Relaxed crystal structures

Ce5Si3 (I4/mcm), relaxed in r2SCAN:
{"group": "I4/mcm", "cell": {"a": 7.852, "c": 12.971}, "sites": [["Ce", "4c", 0, 0, 0], ["Ce", "16l", 0.1822, 0.6822, 0.1528], ["Si", "4a", 0, 0, 0.25], ["Si", "8h", 0.3882, 0.8882, 0]]}
